Relaxed structures: Mg2Rh5CoB2

In Mg2Rh5CoB2, one Mg atom in 8 was replaced by Li, Cu or Zn. All runs used one cell of 40 atoms, in which the atoms and the lattice relaxed.

Mg2Rh5CoB2 (P4/mbm), spin-polarized, relaxed in r2SCAN:
{"group": "P4/mbm", "cell": {"a": 9.317, "c": 2.899}, "sites": [["B", "4g", 0.1267, 0.3733, 0], ["Co", "2a", 0, 0, 0], ["Mg", "4g", 0.1761, 0.6761, 0], ["Rh", "2c", 0, 0.5, 0.5], ["Rh", "8j", 0.0712, 0.2153, 0.5]]}

Mg2Rh5CoB2 (P4/mbm), spin-polarized, relaxed in PBEsol:
{"group": "P4/mbm", "cell": {"a": 9.294, "c": 2.859}, "sites": [["B", "4g", 0.1264, 0.3736, 0], ["Co", "2a", 0, 0, 0], ["Mg", "4g", 0.1766, 0.6766, 0], ["Rh", "2c", 0, 0.5, 0.5], ["Rh", "8j", 0.0703, 0.2148, 0.5]]}

Mg2Rh5CoB2 (P4/mbm), spin-polarized, relaxed in HSE06:
{"group": "P4/mbm", "cell": {"a": 9.314, "c": 2.885}, "sites": [["B", "4g", 0.1263, 0.3737, 0], ["Co", "2a", 0, 0, 0], ["Mg", "4g", 0.1761, 0.6761, 0], ["Rh", "2c", 0, 0.5, 0.5], ["Rh", "8j", 0.0715, 0.2164, 0.5]]}

Li substituting for Mg in Mg2Rh5CoB2 (P4/mbm), 1 in 8, spin-polarized, relaxed in r2SCAN:
{"group": "Amm2", "cell": {"a": 5.783, "b": 13.19, "c": 13.133}, "sites": [["B", "2a", 0, 0, 0.126], ["B", "2a", 0, 0, 0.8694], ["B", "2b", 0.5, 0, 0.1257], ["B", "2b", 0.5, 0, 0.872], ["B", "4d", 0, 0.1256, 0.5018], ["B", "4e", 0.5, 0.1261, 0.501], ["Co", "4d", 0, 0.25, 0.2502], ["Co", "4e", 0.5, 0.2499, 0.2504], ["Li", "2a", 0, 0, 0.6759], ["Mg", "2a", 0, 0, 0.3243], ["Mg", "2b", 0.5, 0, 0.325], ["Mg", "2b", 0.5, 0, 0.676], ["Mg", "4d", 0, 0.1762, 0.9995], ["Mg", "4e", 0.5, 0.1763, 0.9992], ["Rh", "4c", 0.2487, 0, 0.5011], ["Rh", "4c", 0.2499, 0, 0.9994], ["Rh", "8f", 0.2493, 0.107, 0.8216], ["Rh", "8f", 0.2498, 0.1786, 0.6071], ["Rh", "8f", 0.2499, 0.1773, 0.3934], ["Rh", "8f", 0.2501, 0.1066, 0.178]]}

Li substituting for Mg in Mg2Rh5CoB2 (P4/mbm), 1 in 8, spin-polarized, relaxed in PBEsol:
{"group": "Amm2", "cell": {"a": 5.702, "b": 13.16, "c": 13.095}, "sites": [["B", "2a", 0, 0, 0.1257], ["B", "2a", 0, 0, 0.8698], ["B", "2b", 0.5, 0, 0.1253], ["B", "2b", 0.5, 0, 0.8722], ["B", "4d", 0, 0.1252, 0.5018], ["B", "4e", 0.5, 0.1257, 0.501], ["Co", "4d", 0, 0.2497, 0.2503], ["Co", "4e", 0.5, 0.2498, 0.2504], ["Li", "2a", 0, 0, 0.6763], ["Mg", "2a", 0, 0, 0.324], ["Mg", "2b", 0.5, 0, 0.3246], ["Mg", "2b", 0.5, 0, 0.6764], ["Mg", "4d", 0, 0.1766, 0.9995], ["Mg", "4e", 0.5, 0.1767, 0.9992], ["Rh", "4c", 0.2488, 0, 0.5013], ["Rh", "4c", 0.2498, 0, 0.9992], ["Rh", "8f", 0.2491, 0.1076, 0.8214], ["Rh", "8f", 0.2496, 0.1783, 0.6079], ["Rh", "8f", 0.2499, 0.1772, 0.3929], ["Rh", "8f", 0.2501, 0.1072, 0.1778]]}

Li substituting for Mg in Mg2Rh5CoB2 (P4/mbm), 1 in 8, spin-polarized, relaxed in HSE06:
{"group": "Amm2", "cell": {"a": 5.741, "b": 13.2, "c": 13.186}, "sites": [["B", "2a", 0, 0, 0.1255], ["B", "2a", 0, 0, 0.8702], ["B", "2b", 0.5, 0, 0.1253], ["B", "2b", 0.5, 0, 0.8729], ["B", "4d", 0, 0.1249, 0.5017], ["B", "4e", 0.5, 0.1255, 0.5007], ["Co", "4d", 0, 0.25, 0.7501], ["Co", "4e", 0.5, 0.2499, 0.2503], ["Li", "2a", 0, 0, 0.6763], ["Mg", "2a", 0, 0, 0.3239], ["Mg", "2b", 0.5, 0, 0.3245], ["Mg", "2b", 0.5, 0, 0.6766], ["Mg", "4d", 0, 0.1762, 0.9996], ["Mg", "4e", 0.5, 0.1763, 0.9993], ["Rh", "4c", 0.249, 0, 0.5009], ["Rh", "4c", 0.2499, 0, 0.9996], ["Rh", "8f", 0.2495, 0.1061, 0.823], ["Rh", "8f", 0.2499, 0.1765, 0.3943], ["Rh", "8f", 0.2499, 0.1779, 0.6058], ["Rh", "8f", 0.2501, 0.1057, 0.177]]}

Cu substituting for Mg in Mg2Rh5CoB2 (P4/mbm), 1 in 8, spin-polarized, relaxed in r2SCAN:
{"group": "Amm2", "cell": {"a": 5.782, "b": 13.193, "c": 13.12}, "sites": [["B", "2a", 0, 0, 0.126], ["B", "2a", 0, 0, 0.8681], ["B", "2b", 0.5, 0, 0.1253], ["B", "2b", 0.5, 0, 0.8722], ["B", "4d", 0, 0.1262, 0.5001], ["B", "4e", 0.5, 0.1259, 0.5011], ["Co", "4d", 0, 0.2494, 0.2503], ["Co", "4e", 0.5, 0.2496, 0.25], ["Cu", "2a", 0, 0, 0.6796], ["Mg", "2a", 0, 0, 0.3245], ["Mg", "2b", 0.5, 0, 0.3256], ["Mg", "2b", 0.5, 0, 0.6762], ["Mg", "4d", 0, 0.1763, 0.9994], ["Mg", "4e", 0.5, 0.1765, 0.9998], ["Rh", "4c", 0.2468, 0, 0.5025], ["Rh", "4c", 0.2499, 0, 0.999], ["Rh", "8f", 0.2482, 0.1776, 0.6076], ["Rh", "8f", 0.2492, 0.107, 0.8207], ["Rh", "8f", 0.2501, 0.1065, 0.1777], ["Rh", "8f", 0.251, 0.1774, 0.3935]]}

Cu substituting for Mg in Mg2Rh5CoB2 (P4/mbm), 1 in 8, spin-polarized, relaxed in PBEsol:
{"group": "Amm2", "cell": {"a": 5.702, "b": 13.165, "c": 13.079}, "sites": [["B", "2a", 0, 0, 0.1255], ["B", "2a", 0, 0, 0.8681], ["B", "2b", 0.5, 0, 0.1248], ["B", "2b", 0.5, 0, 0.8723], ["B", "4d", 0, 0.1258, 0.5002], ["B", "4e", 0.5, 0.1256, 0.5012], ["Co", "4d", 0, 0.249, 0.2502], ["Co", "4e", 0.5, 0.2493, 0.25], ["Cu", "2a", 0, 0, 0.6795], ["Mg", "2a", 0, 0, 0.3243], ["Mg", "2b", 0.5, 0, 0.3251], ["Mg", "2b", 0.5, 0, 0.6767], ["Mg", "4d", 0, 0.1767, 0.9995], ["Mg", "4e", 0.5, 0.1769, 0.9999], ["Rh", "4c", 0.2472, 0, 0.5028], ["Rh", "4c", 0.2497, 0, 0.9987], ["Rh", "8f", 0.248, 0.1771, 0.6086], ["Rh", "8f", 0.2489, 0.1077, 0.8205], ["Rh", "8f", 0.2502, 0.1071, 0.1776], ["Rh", "8f", 0.2509, 0.1773, 0.393]]}

Cu substituting for Mg in Mg2Rh5CoB2 (P4/mbm), 1 in 8, spin-polarized, relaxed in HSE06:
{"group": "Amm2", "cell": {"a": 5.74, "b": 13.199, "c": 13.182}, "sites": [["B", "2a", 0, 0, 0.1256], ["B", "2a", 0, 0, 0.8696], ["B", "2b", 0.5, 0, 0.1251], ["B", "2b", 0.5, 0, 0.8733], ["B", "4d", 0, 0.1253, 0.5004], ["B", "4e", 0.5, 0.1255, 0.5006], ["Co", "4d", 0, 0.2498, 0.25], ["Co", "4e", 0.5, 0.2498, 0.25], ["Cu", "2a", 0, 0, 0.679], ["Mg", "2a", 0, 0, 0.3239], ["Mg", "2b", 0.5, 0, 0.3248], ["Mg", "2b", 0.5, 0, 0.6767], ["Mg", "4d", 0, 0.1763, 0.9996], ["Mg", "4e", 0.5, 0.1765, 0.9997], ["Rh", "4c", 0.2479, 0, 0.5014], ["Rh", "4c", 0.2499, 0, 0.9995], ["Rh", "8f", 0.2488, 0.1771, 0.606], ["Rh", "8f", 0.2494, 0.1062, 0.8228], ["Rh", "8f", 0.2501, 0.1057, 0.1768], ["Rh", "8f", 0.2504, 0.1766, 0.3943]]}

Zn substituting for Mg in Mg2Rh5CoB2 (P4/mbm), 1 in 8, spin-polarized, relaxed in r2SCAN:
{"group": "Amm2", "cell": {"a": 5.787, "b": 13.189, "c": 13.145}, "sites": [["B", "2a", 0, 0, 0.1267], ["B", "2a", 0, 0, 0.8736], ["B", "2b", 0.5, 0, 0.1268], ["B", "2b", 0.5, 0, 0.8724], ["B", "4d", 0, 0.1276, 0.4985], ["B", "4e", 0.5, 0.1261, 0.501], ["Co", "4d", 0, 0.2491, 0.2503], ["Co", "4e", 0.5, 0.2499, 0.2498], ["Mg", "2a", 0, 0, 0.3244], ["Mg", "2b", 0.5, 0, 0.3254], ["Mg", "2b", 0.5, 0, 0.6761], ["Mg", "4d", 0, 0.1762, 0.9995], ["Mg", "4e", 0.5, 0.1766, 0.9999], ["Rh", "4c", 0.2469, 0, 0.5027], ["Rh", "4c", 0.2505, 0, 0.9993], ["Rh", "8f", 0.2481, 0.1773, 0.6075], ["Rh", "8f", 0.2483, 0.1063, 0.8201], ["Rh", "8f", 0.2502, 0.1066, 0.1777], ["Rh", "8f", 0.2513, 0.1775, 0.3933], ["Zn", "2a", 0, 0, 0.6785]]}

Zn substituting for Mg in Mg2Rh5CoB2 (P4/mbm), 1 in 8, spin-polarized, relaxed in PBEsol:
{"group": "Amm2", "cell": {"a": 5.706, "b": 13.159, "c": 13.106}, "sites": [["B", "2a", 0, 0, 0.1261], ["B", "2a", 0, 0, 0.8735], ["B", "2b", 0.5, 0, 0.1262], ["B", "2b", 0.5, 0, 0.8725], ["B", "4d", 0, 0.1271, 0.4989], ["B", "4e", 0.5, 0.1257, 0.501], ["Co", "4d", 0, 0.2489, 0.2503], ["Co", "4e", 0.5, 0.2496, 0.25], ["Mg", "2a", 0, 0, 0.3241], ["Mg", "2b", 0.5, 0, 0.3249], ["Mg", "2b", 0.5, 0, 0.6765], ["Mg", "4d", 0, 0.1766, 0.9995], ["Mg", "4e", 0.5, 0.1769, 0.9998], ["Rh", "4c", 0.2471, 0, 0.5029], ["Rh", "4c", 0.2504, 0, 0.9991], ["Rh", "8f", 0.2481, 0.177, 0.6084], ["Rh", "8f", 0.2482, 0.1069, 0.82], ["Rh", "8f", 0.2501, 0.1072, 0.1775], ["Rh", "8f", 0.2511, 0.1773, 0.3928], ["Zn", "2a", 0, 0, 0.6785]]}

Zn substituting for Mg in Mg2Rh5CoB2 (P4/mbm), 1 in 8, spin-polarized, relaxed in HSE06:
{"group": "Amm2", "cell": {"a": 5.752, "b": 13.229, "c": 13.158}, "sites": [["B", "2a", 0, 0, 0.126], ["B", "2a", 0, 0, 0.874], ["B", "2b", 0.5, 0, 0.1261], ["B", "2b", 0.5, 0, 0.8732], ["B", "4d", 0, 0.1268, 0.499], ["B", "4e", 0.5, 0.1259, 0.5007], ["Co", "4d", 0, 0.2494, 0.2503], ["Co", "4e", 0.5, 0.2499, 0.2498], ["Mg", "2a", 0, 0, 0.3241], ["Mg", "2b", 0.5, 0, 0.3249], ["Mg", "2b", 0.5, 0, 0.6762], ["Mg", "4d", 0, 0.1766, 0.9997], ["Mg", "4e", 0.5, 0.177, 0.9999], ["Rh", "4c", 0.2478, 0, 0.5019], ["Rh", "4c", 0.2503, 0, 0.9994], ["Rh", "8f", 0.2485, 0.176, 0.6065], ["Rh", "8f", 0.2487, 0.1053, 0.8214], ["Rh", "8f", 0.25, 0.1056, 0.1769], ["Rh", "8f", 0.2507, 0.1763, 0.3942], ["Zn", "2a", 0, 0, 0.678]]}
